Relaxed structures from a DFT study of Sc in place of Ga paired with Sc in place of Ga at the 180° domain wall on (21-30) in wurtzite GaN

They can include metastable forms and reference structures, such as a clean host or a free molecule. Learned potentials proposed many of the starting structures, and made any amorphous part.

The defect with the wall at one place (Ga106N108Sc2), relaxed in r2SCAN+rVV10:
216
Lattice="10.3488 0 0 0 8.4054 0 -0.0001 2.9988 28.1843" pbc="T T T"
N 2.779 0.244 0.39
N 7.952 0.245 0.391
Ga 4.753 0.26 0.398
Ga 9.926 0.261 0.397
N 0.191 2.029 0.739
Ga 2.166 2.012 0.743
N 5.364 2.03 0.741
Ga 7.339 2.012 0.742
N 2.774 5.657 1.44
N 7.947 5.657 1.439
Ga 9.927 5.661 1.448
Ga 4.752 5.661 1.45
N 0.207 7.45 1.749
Ga 2.144 7.442 1.743
Ga 7.317 7.442 1.742
N 5.38 7.45 1.756
Ga 4.729 2.649 2.445
Ga 9.904 2.649 2.441
N 7.963 2.652 2.45
N 2.789 2.651 2.45
N 0.203 4.439 2.792
Ga 2.145 4.446 2.788
N 5.377 4.441 2.799
Ga 7.319 4.446 2.788
N 2.784 8.053 3.48
Ga 4.73 8.055 3.488
N 7.957 8.053 3.479
Ga 9.904 8.056 3.477
N 0.197 1.446 3.825
Ga 2.145 1.444 3.831
N 5.371 1.447 3.832
Ga 7.319 1.444 3.83
N 2.785 5.046 4.524
Ga 4.731 5.046 4.529
N 7.958 5.046 4.523
Ga 9.906 5.045 4.52
N 0.199 6.846 4.843
Ga 2.148 6.848 4.859
N 5.371 6.847 4.864
Ga 7.319 6.848 4.857
N 2.785 2.046 5.561
Ga 4.733 2.046 5.563
N 7.959 2.047 5.559
Ga 9.908 2.046 5.554
N 0.199 3.843 5.897
Ga 2.147 3.846 5.906
N 5.372 3.846 5.911
Ga 7.321 3.846 5.906
N 2.788 7.449 6.591
Ga 4.734 7.449 6.597
Ga 9.906 7.449 6.566
N 7.957 7.45 6.588
N 0.199 0.836 6.929
Ga 2.147 0.841 6.942
N 5.371 0.844 6.947
Ga 7.319 0.844 6.939
N 2.785 4.446 7.64
Ga 4.734 4.446 7.644
N 7.961 4.447 7.639
Ga 9.912 4.444 7.628
N 0.201 6.252 7.931
Ga 2.147 6.249 7.97
N 5.371 6.249 7.983
Ga 7.317 6.248 7.968
N 2.785 1.438 8.677
Ga 4.731 1.446 8.678
N 7.959 1.442 8.67
Ga 9.907 1.433 8.657
N 0.2 3.22 8.991
Ga 2.145 3.237 9.015
N 5.372 3.244 9.029
Ga 7.318 3.24 9.015
Ga 4.737 6.85 9.722
N 2.796 6.857 9.703
N 7.964 6.859 9.696
Ga 9.907 6.856 9.651
N 0.198 8.643 10.056
Ga 2.144 8.646 10.069
N 5.374 8.646 10.062
Ga 7.314 8.649 10.057
Ga 9.91 3.834 10.718
N 2.801 3.84 10.75
N 7.969 3.844 10.752
Ga 4.738 3.858 10.77
N 0.206 5.607 10.922
Ga 2.174 5.63 11.044
N 5.378 5.645 11.08
Ga 7.354 5.64 11.053
N 2.782 9.259 11.778
Ga 4.757 9.282 11.776
N 7.936 9.276 11.761
Ga 9.912 9.32 11.759
Ga 2.179 2.63 12.118
Ga 7.331 2.639 12.118
N 0.207 2.665 12.102
N 5.357 2.651 12.131
N 2.268 6.236 12.893
Sc 0.163 6.265 12.853
Ga 5.453 6.27 12.918
N 7.462 6.261 12.904
Ga 2.849 8.013 13.271
N 4.833 8.038 13.271
Ga 8.008 8.066 13.281
N 9.975 8.17 13.299
Ga 0.256 3.219 13.967
N 2.244 3.248 13.964
Ga 5.424 3.248 13.982
N 7.393 3.232 13.97
N 9.919 4.949 14.28
Ga 2.894 5.037 14.266
Ga 8.006 5.014 14.286
N 4.841 5.053 14.286
Ga 0.283 8.7 15.008
N 2.23 8.651 14.991
Ga 5.447 8.66 14.986
N 7.381 8.667 14.995
Ga 2.86 2.048 15.334
N 4.799 2.045 15.345
Ga 8.044 2.051 15.34
N 9.986 2.068 15.371
N 2.314 5.642 16.022
N 7.422 5.649 16.043
Ga 5.458 5.652 16.04
Sc 0.244 5.635 16.072
Ga 2.886 7.451 16.382
N 4.832 7.458 16.383
Ga 8.019 7.477 16.391
N 9.951 7.558 16.409
Ga 0.274 2.624 17.119
N 2.226 2.64 17.079
Ga 5.451 2.636 17.081
N 7.393 2.63 17.079
Ga 2.886 4.439 17.425
N 4.833 4.442 17.427
Ga 8.015 4.426 17.453
N 9.945 4.37 17.546
N 2.226 8.045 18.115
Ga 5.449 8.05 18.125
N 7.392 8.05 18.132
Ga 0.274 8.062 18.144
Ga 2.862 9.848 18.468
N 4.809 9.849 18.469
Ga 8.038 9.848 18.474
N 9.985 9.842 18.505
Ga 0.275 5.029 19.213
N 2.227 5.042 19.159
Ga 5.447 5.046 19.167
N 7.389 5.047 19.177
Ga 2.86 6.845 19.506
N 4.807 6.846 19.506
Ga 8.037 6.845 19.51
N 9.988 6.84 19.517
N 2.224 10.448 20.203
Ga 5.449 10.449 20.201
Ga 0.275 10.452 20.224
N 7.397 10.451 20.205
Ga 2.864 3.843 20.548
N 4.81 3.843 20.548
Ga 8.037 3.844 20.556
N 9.984 3.838 20.591
Ga 0.275 7.447 21.248
N 2.223 7.447 21.238
Ga 5.449 7.447 21.238
N 7.398 7.448 21.241
Ga 2.863 9.246 21.586
N 4.811 9.247 21.585
Ga 8.036 9.247 21.588
N 9.984 9.244 21.599
Ga 0.278 4.445 22.304
N 2.226 4.446 22.28
Ga 5.449 4.444 22.279
N 7.396 4.446 22.284
Ga 2.864 6.246 22.623
N 4.811 6.245 22.622
Ga 8.037 6.246 22.625
N 9.985 6.245 22.631
Ga 0.274 9.847 23.328
N 2.224 9.848 23.319
Ga 5.449 9.848 23.319
N 7.398 9.849 23.32
Ga 2.866 3.243 23.658
N 4.812 3.243 23.661
Ga 8.039 3.243 23.661
N 9.985 3.241 23.676
Ga 0.277 6.849 24.358
N 2.224 6.844 24.354
Ga 5.451 6.848 24.352
N 7.398 6.845 24.355
Ga 2.866 8.642 24.695
N 4.812 8.645 24.701
Ga 8.04 8.642 24.697
N 9.986 8.644 24.707
Ga 0.278 3.844 25.404
Ga 5.451 3.844 25.396
N 2.22 3.851 25.388
N 7.393 3.851 25.389
Ga 2.867 5.642 25.74
N 4.807 5.64 25.733
Ga 8.04 5.642 25.741
N 9.982 5.64 25.736
N 2.216 9.246 26.428
N 7.39 9.246 26.429
Ga 0.278 9.255 26.442
Ga 5.452 9.254 26.439
Ga 2.844 11.035 26.734
N 4.823 11.039 26.745
Ga 8.017 11.035 26.735
N 9.996 11.038 26.748
Ga 0.256 6.28 27.442
N 2.232 6.262 27.444
Ga 5.43 6.279 27.441
N 7.405 6.262 27.444
Ga 2.844 8.031 27.786
N 4.818 8.047 27.793
Ga 8.017 8.031 27.786
N 9.991 8.046 27.793

The defect with the wall at one place (Ga106N108Sc2), relaxed in r2SCAN+rVV10:
216
Lattice="10.3488 0 0 0 8.4054 0 -0.0001 2.9988 28.1843" pbc="T T T"
N 2.78 0.244 0.39
N 7.952 0.244 0.391
Ga 4.754 0.26 0.397
Ga 9.927 0.26 0.398
N 0.191 2.029 0.74
Ga 2.167 2.011 0.743
N 5.364 2.03 0.741
Ga 7.34 2.012 0.743
N 2.774 5.657 1.438
Ga 4.753 5.661 1.449
N 7.948 5.657 1.439
Ga 9.927 5.661 1.448
Ga 2.144 7.442 1.742
Ga 7.317 7.442 1.743
N 0.207 7.449 1.751
N 5.38 7.45 1.756
Ga 4.73 2.649 2.445
Ga 9.904 2.649 2.442
N 2.789 2.651 2.45
N 7.963 2.651 2.451
N 0.203 4.439 2.792
Ga 2.145 4.446 2.787
N 5.377 4.44 2.797
Ga 7.319 4.446 2.787
N 2.784 8.053 3.479
Ga 4.73 8.055 3.487
N 7.957 8.052 3.48
Ga 9.903 8.056 3.479
N 0.197 1.446 3.826
Ga 2.144 1.443 3.831
N 5.371 1.447 3.832
Ga 7.319 1.443 3.832
N 2.784 5.046 4.522
Ga 4.73 5.046 4.527
N 7.958 5.046 4.522
Ga 9.905 5.045 4.52
N 0.198 6.846 4.847
Ga 2.147 6.848 4.859
N 5.371 6.847 4.864
Ga 7.319 6.848 4.86
N 2.784 2.046 5.561
Ga 4.732 2.046 5.562
N 7.958 2.046 5.561
Ga 9.907 2.044 5.556
N 0.198 3.843 5.895
Ga 2.145 3.846 5.903
N 5.371 3.846 5.907
Ga 7.319 3.846 5.905
N 2.786 7.449 6.59
Ga 4.733 7.449 6.595
N 7.956 7.449 6.592
Ga 9.904 7.449 6.571
N 0.197 0.836 6.933
Ga 2.146 0.841 6.942
N 5.37 0.844 6.947
Ga 7.318 0.843 6.943
N 2.783 4.447 7.636
Ga 4.732 4.446 7.638
N 7.96 4.447 7.636
Ga 9.909 4.443 7.624
N 0.197 6.249 7.938
Ga 2.145 6.249 7.972
N 5.372 6.247 7.979
Ga 7.319 6.247 7.976
N 2.784 1.441 8.677
Ga 4.734 1.444 8.68
N 7.958 1.442 8.676
Ga 9.907 1.431 8.665
N 0.197 3.223 8.99
Ga 2.142 3.241 9.012
N 5.372 3.246 9.021
Ga 7.318 3.244 9.015
N 7.954 6.846 9.71
Ga 9.905 6.849 9.659
N 2.793 6.856 9.7
Ga 4.735 6.857 9.706
N 0.191 8.643 10.062
Ga 2.14 8.645 10.059
Ga 7.318 8.646 10.059
N 5.373 8.652 10.068
N 2.799 3.843 10.743
Ga 9.908 3.834 10.715
N 7.959 3.852 10.749
Ga 4.736 3.844 10.758
N 0.236 5.607 10.95
Ga 2.16 5.637 11.066
N 5.356 5.649 11.097
Ga 7.3 5.644 11.099
N 7.961 9.25 11.797
N 2.796 9.251 11.791
Ga 4.731 9.264 11.805
Ga 9.904 9.287 11.799
Ga 2.17 2.636 12.1
N 5.359 2.643 12.119
Ga 7.337 2.636 12.107
N 0.194 2.657 12.09
N 2.725 6.259 12.819
Ga 4.742 6.286 12.814
N 7.88 6.262 12.824
Sc 9.978 6.28 12.786
Ga 7.318 8.044 13.166
Ga 2.178 8.069 13.18
N 5.337 8.061 13.177
N 0.212 8.181 13.209
Ga 0.256 3.21 13.954
N 2.235 3.231 13.955
N 7.396 3.233 13.958
Ga 5.427 3.26 13.963
N 9.959 4.937 14.3
Ga 2.856 5.004 14.314
N 4.831 5.04 14.301
Ga 7.997 5.005 14.298
N 2.261 8.655 15.035
Ga 5.422 8.671 15.024
N 7.396 8.666 15.004
Ga 0.277 8.713 15.054
Ga 2.868 2.044 15.333
Ga 8.04 2.041 15.326
N 4.803 2.058 15.338
N 9.977 2.071 15.364
N 2.308 5.644 16.039
Ga 5.463 5.65 16.023
N 7.426 5.649 16.037
Sc 0.245 5.641 16.076
Ga 2.895 7.449 16.386
N 4.835 7.449 16.387
Ga 8.018 7.481 16.378
N 9.947 7.559 16.416
Ga 0.274 2.628 17.115
N 2.227 2.644 17.078
Ga 5.456 2.642 17.078
N 7.396 2.629 17.072
Ga 2.891 4.436 17.435
N 4.837 4.446 17.424
Ga 8.018 4.423 17.451
N 9.946 4.369 17.547
N 2.23 8.042 18.121
Ga 5.455 8.048 18.129
N 7.396 8.047 18.129
Ga 0.279 8.062 18.151
Ga 2.863 9.847 18.466
N 4.811 9.849 18.463
Ga 8.04 9.847 18.468
N 9.987 9.843 18.502
Ga 0.277 5.028 19.213
N 2.23 5.041 19.164
Ga 5.451 5.047 19.165
N 7.392 5.047 19.174
Ga 2.863 6.845 19.509
N 4.81 6.846 19.507
Ga 8.04 6.845 19.508
N 9.99 6.839 19.519
N 2.227 10.447 20.201
Ga 5.451 10.449 20.198
N 7.4 10.45 20.2
Ga 0.277 10.452 20.222
N 4.813 3.842 20.546
Ga 2.867 3.841 20.551
Ga 8.039 3.843 20.554
N 9.986 3.837 20.591
Ga 0.277 7.446 21.25
N 2.225 7.446 21.241
Ga 5.452 7.446 21.238
N 7.401 7.447 21.24
Ga 2.865 9.246 21.585
N 4.814 9.247 21.583
Ga 8.038 9.247 21.585
N 9.987 9.244 21.597
Ga 0.28 4.444 22.304
N 2.228 4.445 22.281
Ga 5.451 4.444 22.278
N 7.398 4.445 22.282
Ga 2.866 6.245 22.624
N 4.814 6.244 22.621
Ga 8.039 6.245 22.625
N 9.987 6.245 22.632
Ga 0.276 9.847 23.327
N 2.226 9.848 23.318
Ga 5.451 9.847 23.317
N 7.4 9.848 23.318
Ga 2.869 3.242 23.659
N 4.814 3.243 23.66
Ga 8.041 3.243 23.66
N 9.987 3.24 23.676
Ga 0.279 6.849 24.358
N 2.226 6.844 24.354
Ga 5.453 6.847 24.351
N 7.4 6.844 24.354
Ga 2.868 8.641 24.695
N 4.814 8.644 24.7
Ga 8.042 8.641 24.695
N 9.988 8.644 24.707
Ga 0.279 3.843 25.404
N 2.221 3.85 25.388
Ga 5.453 3.844 25.395
N 7.394 3.85 25.389
Ga 2.868 5.641 25.74
N 4.809 5.639 25.733
Ga 8.042 5.641 25.741
N 9.983 5.639 25.737
N 2.217 9.246 26.427
N 7.391 9.246 26.427
Ga 0.279 9.254 26.442
Ga 5.453 9.254 26.438
Ga 2.846 11.034 26.734
N 4.824 11.039 26.744
Ga 8.018 11.035 26.735
N 9.998 11.037 26.749
Ga 0.257 6.279 27.443
N 2.233 6.261 27.444
Ga 5.431 6.279 27.441
N 7.406 6.261 27.444
Ga 2.844 8.031 27.785
N 4.819 8.047 27.792
Ga 8.018 8.031 27.786
N 9.992 8.046 27.793

The defect with the wall at one place (Ga106N108Sc2), relaxed in r2SCAN+rVV10:
216
Lattice="10.3488 0 0 0 8.4054 0 -0.0001 2.9988 28.1843" pbc="T T T"
N 2.782 0.244 0.393
N 7.955 0.244 0.394
Ga 4.757 0.26 0.401
Ga 9.93 0.26 0.4
N 0.194 2.029 0.741
Ga 2.169 2.011 0.745
N 5.367 2.03 0.743
Ga 7.343 2.012 0.745
N 2.777 5.657 1.441
N 7.95 5.657 1.441
Ga 4.755 5.661 1.453
Ga 9.93 5.661 1.45
Ga 2.147 7.442 1.745
Ga 7.32 7.441 1.746
N 0.209 7.449 1.754
N 5.382 7.45 1.759
Ga 4.732 2.649 2.447
Ga 9.906 2.649 2.443
N 2.792 2.651 2.452
N 7.965 2.651 2.452
N 0.205 4.439 2.795
Ga 2.147 4.446 2.789
N 5.379 4.44 2.8
Ga 7.321 4.446 2.79
N 2.787 8.052 3.482
Ga 4.732 8.055 3.491
N 7.96 8.052 3.483
Ga 9.906 8.055 3.482
N 0.199 1.446 3.827
Ga 2.147 1.443 3.833
N 5.373 1.447 3.834
Ga 7.321 1.443 3.833
N 2.787 5.046 4.525
Ga 4.732 5.046 4.53
N 7.96 5.046 4.525
Ga 9.907 5.045 4.522
N 0.2 6.846 4.849
Ga 2.149 6.848 4.862
N 5.373 6.847 4.867
Ga 7.321 6.847 4.862
N 2.786 2.047 5.562
Ga 4.734 2.046 5.564
N 7.96 2.046 5.562
Ga 9.909 2.045 5.556
N 0.2 3.843 5.898
Ga 2.148 3.846 5.907
N 5.373 3.845 5.912
Ga 7.321 3.846 5.907
N 2.788 7.449 6.594
Ga 4.735 7.448 6.6
N 7.958 7.449 6.595
Ga 9.907 7.449 6.573
N 0.199 0.837 6.932
Ga 2.148 0.842 6.942
N 5.372 0.843 6.948
Ga 7.32 0.843 6.943
N 2.785 4.447 7.64
Ga 4.733 4.447 7.643
N 7.961 4.447 7.639
Ga 9.91 4.444 7.625
N 0.199 6.249 7.941
Ga 2.147 6.249 7.976
N 5.373 6.248 7.986
Ga 7.32 6.247 7.978
N 2.786 1.442 8.675
Ga 4.734 1.443 8.68
N 7.959 1.442 8.674
Ga 9.907 1.433 8.66
N 0.199 3.225 8.992
Ga 2.146 3.241 9.02
N 5.373 3.244 9.026
Ga 7.321 3.243 9.02
N 7.956 6.848 9.713
Ga 9.909 6.849 9.662
N 2.793 6.858 9.706
Ga 4.736 6.854 9.717
N 0.194 8.645 10.053
Ga 7.319 8.65 10.058
Ga 2.144 8.65 10.059
N 5.374 8.654 10.069
Ga 9.909 3.839 10.711
N 2.792 3.834 10.753
Ga 4.734 3.843 10.758
N 7.956 3.845 10.753
N 0.238 5.616 10.963
Ga 2.166 5.637 11.07
N 5.348 5.648 11.11
Ga 7.293 5.641 11.09
N 2.794 9.263 11.787
Ga 4.731 9.258 11.803
N 7.959 9.254 11.793
Ga 9.907 9.275 11.784
Ga 2.143 2.647 12.148
Ga 7.318 2.645 12.147
N 0.201 2.653 12.107
N 5.379 2.647 12.15
N 7.879 6.25 12.836
N 2.766 6.251 12.839
Sc 9.94 6.274 12.801
Ga 4.725 6.258 12.861
Ga 7.31 8.049 13.152
Ga 2.189 8.07 13.168
N 5.329 8.055 13.174
N 0.222 8.169 13.189
Ga 9.928 3.236 13.835
N 2.789 3.246 13.86
Ga 4.761 3.276 13.867
N 7.949 3.254 13.859
N 0.233 4.958 14.182
Ga 2.193 5.016 14.222
Ga 7.329 5.026 14.209
N 5.355 5.052 14.235
Ga 0.282 8.727 15.033
N 2.26 8.651 15.024
Ga 5.424 8.672 15.018
N 7.394 8.657 14.997
Ga 2.855 2.021 15.371
N 4.827 2.041 15.367
Ga 8.018 2.016 15.363
N 9.991 2.069 15.377
Sc 0.207 5.64 16.089
N 2.309 5.649 16.055
N 7.466 5.649 16.059
Ga 5.445 5.659 16.079
Ga 2.891 7.444 16.379
N 4.831 7.453 16.39
Ga 8.032 7.477 16.374
N 9.958 7.574 16.403
Ga 0.278 2.623 17.11
N 2.227 2.646 17.086
Ga 5.458 2.642 17.079
N 7.394 2.633 17.082
Ga 2.885 4.441 17.429
N 4.831 4.44 17.438
Ga 8.027 4.421 17.455
N 9.951 4.356 17.555
N 2.236 8.046 18.119
N 7.401 8.048 18.125
Ga 0.285 8.065 18.145
Ga 5.459 8.054 18.132
Ga 2.869 9.846 18.474
Ga 8.047 9.844 18.476
N 9.992 9.842 18.505
N 4.816 9.852 18.471
Ga 0.283 5.025 19.217
N 2.235 5.041 19.167
Ga 5.455 5.047 19.177
N 7.396 5.045 19.178
Ga 2.866 6.845 19.508
N 4.815 6.847 19.508
Ga 8.043 6.845 19.506
N 9.995 6.838 19.513
N 2.23 10.449 20.205
Ga 5.456 10.449 20.204
N 7.404 10.45 20.204
Ga 0.281 10.451 20.224
Ga 2.87 3.842 20.554
N 4.816 3.842 20.553
Ga 8.044 3.843 20.558
N 9.99 3.837 20.595
Ga 0.281 7.446 21.247
N 2.229 7.446 21.241
Ga 5.456 7.447 21.241
N 7.405 7.447 21.24
Ga 2.869 9.246 21.588
N 4.818 9.247 21.587
Ga 8.043 9.246 21.589
N 9.991 9.243 21.599
Ga 0.284 4.444 22.308
N 2.232 4.446 22.285
Ga 5.455 4.444 22.284
N 7.402 4.445 22.286
Ga 2.869 6.246 22.625
N 4.817 6.245 22.624
Ga 8.043 6.245 22.626
N 9.991 6.245 22.632
Ga 0.28 9.846 23.329
N 2.23 9.848 23.321
Ga 5.455 9.847 23.321
N 7.404 9.848 23.321
Ga 2.872 3.242 23.662
N 4.817 3.243 23.664
Ga 8.045 3.243 23.663
N 9.991 3.24 23.678
Ga 0.282 6.849 24.359
N 2.23 6.844 24.356
Ga 5.457 6.848 24.354
N 7.404 6.844 24.356
Ga 2.872 8.641 24.698
N 4.817 8.644 24.703
Ga 8.045 8.641 24.698
N 9.991 8.644 24.709
Ga 0.282 3.843 25.407
N 2.225 3.85 25.391
Ga 5.456 3.844 25.399
N 7.398 3.85 25.392
Ga 2.871 5.642 25.742
N 4.812 5.64 25.735
Ga 8.045 5.641 25.742
N 9.986 5.639 25.738
N 2.221 9.246 26.43
N 7.394 9.246 26.43
Ga 0.282 9.254 26.444
Ga 5.457 9.254 26.442
Ga 2.849 11.034 26.737
N 4.827 11.039 26.748
Ga 8.022 11.034 26.738
N 10.001 11.037 26.751
Ga 0.26 6.279 27.444
N 2.236 6.261 27.446
Ga 5.434 6.279 27.443
N 7.409 6.261 27.446
Ga 2.848 8.031 27.788
N 4.822 8.047 27.796
Ga 8.021 8.031 27.788
N 9.995 8.046 27.795

The defect with the wall at one place (Ga106N108Sc2), relaxed in r2SCAN+rVV10:
216
Lattice="10.3488 0 0 0 8.4054 0 -0.0001 2.9988 28.1843" pbc="T T T"
N 2.783 0.243 0.393
N 7.956 0.244 0.393
Ga 4.757 0.259 0.4
Ga 9.931 0.26 0.4
N 0.195 2.028 0.742
Ga 2.17 2.011 0.745
N 5.368 2.029 0.743
Ga 7.343 2.011 0.745
N 2.777 5.656 1.442
N 7.951 5.656 1.442
Ga 4.756 5.66 1.453
Ga 9.93 5.66 1.451
Ga 2.148 7.441 1.745
Ga 7.321 7.441 1.745
N 0.21 7.449 1.753
N 5.383 7.45 1.758
Ga 4.733 2.648 2.447
Ga 9.907 2.648 2.444
N 2.792 2.65 2.453
N 7.966 2.651 2.453
N 0.206 4.438 2.795
Ga 2.148 4.445 2.79
N 5.379 4.44 2.801
Ga 7.322 4.446 2.79
N 2.787 8.052 3.482
Ga 4.732 8.055 3.49
N 7.96 8.052 3.482
Ga 9.906 8.055 3.481
N 0.2 1.445 3.828
Ga 2.147 1.443 3.833
N 5.374 1.446 3.834
Ga 7.321 1.443 3.833
N 2.787 5.045 4.526
Ga 4.733 5.046 4.531
N 7.961 5.045 4.526
Ga 9.907 5.045 4.523
N 0.201 6.845 4.849
Ga 2.15 6.847 4.861
N 5.373 6.846 4.867
Ga 7.322 6.847 4.862
N 2.787 2.046 5.563
Ga 4.735 2.045 5.565
N 7.961 2.046 5.563
Ga 9.909 2.044 5.557
N 0.2 3.842 5.899
Ga 2.148 3.845 5.908
N 5.373 3.845 5.912
Ga 7.322 3.845 5.908
N 2.788 7.449 6.593
Ga 4.735 7.448 6.598
N 7.958 7.449 6.593
Ga 9.907 7.449 6.572
N 0.2 0.836 6.933
Ga 2.148 0.841 6.944
N 5.373 0.843 6.949
Ga 7.32 0.842 6.944
N 2.785 4.446 7.641
Ga 4.734 4.446 7.644
N 7.961 4.445 7.64
Ga 9.911 4.442 7.627
N 0.2 6.247 7.938
Ga 2.147 6.249 7.974
N 5.374 6.247 7.983
Ga 7.32 6.246 7.976
N 2.786 1.442 8.677
Ga 4.734 1.444 8.68
N 7.959 1.441 8.676
Ga 9.908 1.432 8.662
N 0.199 3.223 8.995
Ga 2.146 3.241 9.022
N 5.373 3.244 9.028
Ga 7.321 3.242 9.021
N 7.956 6.847 9.71
Ga 9.909 6.847 9.658
N 2.794 6.858 9.701
Ga 4.735 6.854 9.713
N 0.195 8.641 10.056
Ga 2.146 8.649 10.064
Ga 7.322 8.649 10.063
N 5.375 8.652 10.069
Ga 9.911 3.834 10.717
N 2.792 3.836 10.757
Ga 4.735 3.84 10.763
N 7.956 3.847 10.756
N 0.239 5.614 10.956
Ga 2.166 5.641 11.068
N 5.347 5.65 11.105
Ga 7.292 5.645 11.088
N 7.956 9.247 11.797
N 2.789 9.255 11.793
Ga 4.731 9.26 11.797
Ga 9.908 9.275 11.783
Ga 2.141 2.645 12.142
Ga 7.318 2.643 12.14
N 0.195 2.654 12.118
N 5.373 2.65 12.158
N 2.762 6.261 12.833
N 7.875 6.255 12.83
Sc 9.939 6.274 12.787
Ga 4.725 6.252 12.853
Ga 2.164 8.083 13.209
N 5.35 8.057 13.193
Ga 7.289 8.057 13.191
N 0.237 8.176 13.221
N 2.796 3.231 13.884
N 7.964 3.24 13.88
Ga 9.906 3.216 13.871
Ga 4.732 3.252 13.902
N 0.223 4.958 14.161
Ga 2.188 5.022 14.204
N 5.347 5.044 14.223
Ga 7.325 5.03 14.193
N 2.791 8.672 14.928
Ga 4.761 8.691 14.916
N 7.931 8.671 14.897
Ga 9.912 8.744 14.926
Ga 2.164 2.037 15.266
Ga 7.334 2.039 15.255
N 0.191 2.086 15.29
N 5.363 2.058 15.268
N 2.3 5.642 16.042
N 7.459 5.639 16.048
Sc 0.202 5.642 16.073
Ga 5.442 5.662 16.063
Ga 2.866 7.42 16.411
N 4.849 7.441 16.405
Ga 8.007 7.448 16.409
N 9.975 7.554 16.431
N 2.246 2.649 17.112
N 7.408 2.635 17.105
Ga 5.433 2.651 17.119
Ga 0.262 2.632 17.155
Ga 2.884 4.434 17.421
N 4.826 4.449 17.432
Ga 8.027 4.415 17.448
N 9.948 4.367 17.553
N 2.233 8.049 18.125
Ga 0.288 8.065 18.144
Ga 5.459 8.052 18.124
N 7.396 8.051 18.132
Ga 2.871 9.847 18.469
N 4.812 9.844 18.476
Ga 8.047 9.845 18.47
N 9.988 9.836 18.514
Ga 0.285 5.032 19.217
N 2.236 5.044 19.162
N 7.396 5.048 19.174
Ga 5.456 5.052 19.174
Ga 2.869 6.844 19.513
Ga 8.046 6.843 19.511
N 9.996 6.841 19.518
N 4.816 6.85 19.51
N 2.232 10.447 20.207
Ga 5.459 10.449 20.208
N 7.406 10.448 20.205
Ga 0.284 10.452 20.231
Ga 2.87 3.842 20.549
N 4.817 3.843 20.549
Ga 8.044 3.843 20.554
N 9.991 3.838 20.593
N 2.23 7.447 21.242
Ga 5.458 7.447 21.241
N 7.406 7.447 21.241
Ga 0.282 7.447 21.25
Ga 2.87 9.247 21.59
N 4.819 9.247 21.589
Ga 8.044 9.248 21.59
N 9.992 9.243 21.602
Ga 0.284 4.444 22.306
N 2.233 4.446 22.282
Ga 5.456 4.444 22.282
N 7.403 4.445 22.284
Ga 2.871 6.245 22.626
N 4.819 6.245 22.624
Ga 8.044 6.245 22.627
N 9.992 6.245 22.634
Ga 0.281 9.847 23.331
N 2.231 9.848 23.322
Ga 5.456 9.847 23.323
N 7.405 9.848 23.322
Ga 2.873 3.243 23.661
N 4.819 3.243 23.663
Ga 8.045 3.243 23.662
N 9.992 3.24 23.678
Ga 0.283 6.849 24.36
N 2.231 6.844 24.357
Ga 5.457 6.847 24.354
N 7.405 6.844 24.357
Ga 2.873 8.641 24.699
N 4.819 8.644 24.704
Ga 8.046 8.641 24.699
N 9.992 8.643 24.71
Ga 0.283 3.844 25.407
Ga 5.457 3.844 25.398
N 2.226 3.85 25.39
N 7.399 3.85 25.391
Ga 2.872 5.641 25.743
N 4.813 5.64 25.735
Ga 8.046 5.641 25.743
N 9.987 5.639 25.739
N 2.221 9.245 26.431
N 7.395 9.246 26.431
Ga 0.283 9.254 26.445
Ga 5.457 9.254 26.442
Ga 2.85 11.034 26.737
N 4.828 11.039 26.747
Ga 8.023 11.034 26.737
N 10.002 11.037 26.751
Ga 0.261 6.279 27.445
N 2.237 6.261 27.446
Ga 5.435 6.279 27.444
N 7.41 6.261 27.446
Ga 2.848 8.03 27.789
N 4.823 8.047 27.796
Ga 8.021 8.03 27.788
N 9.996 8.046 27.796
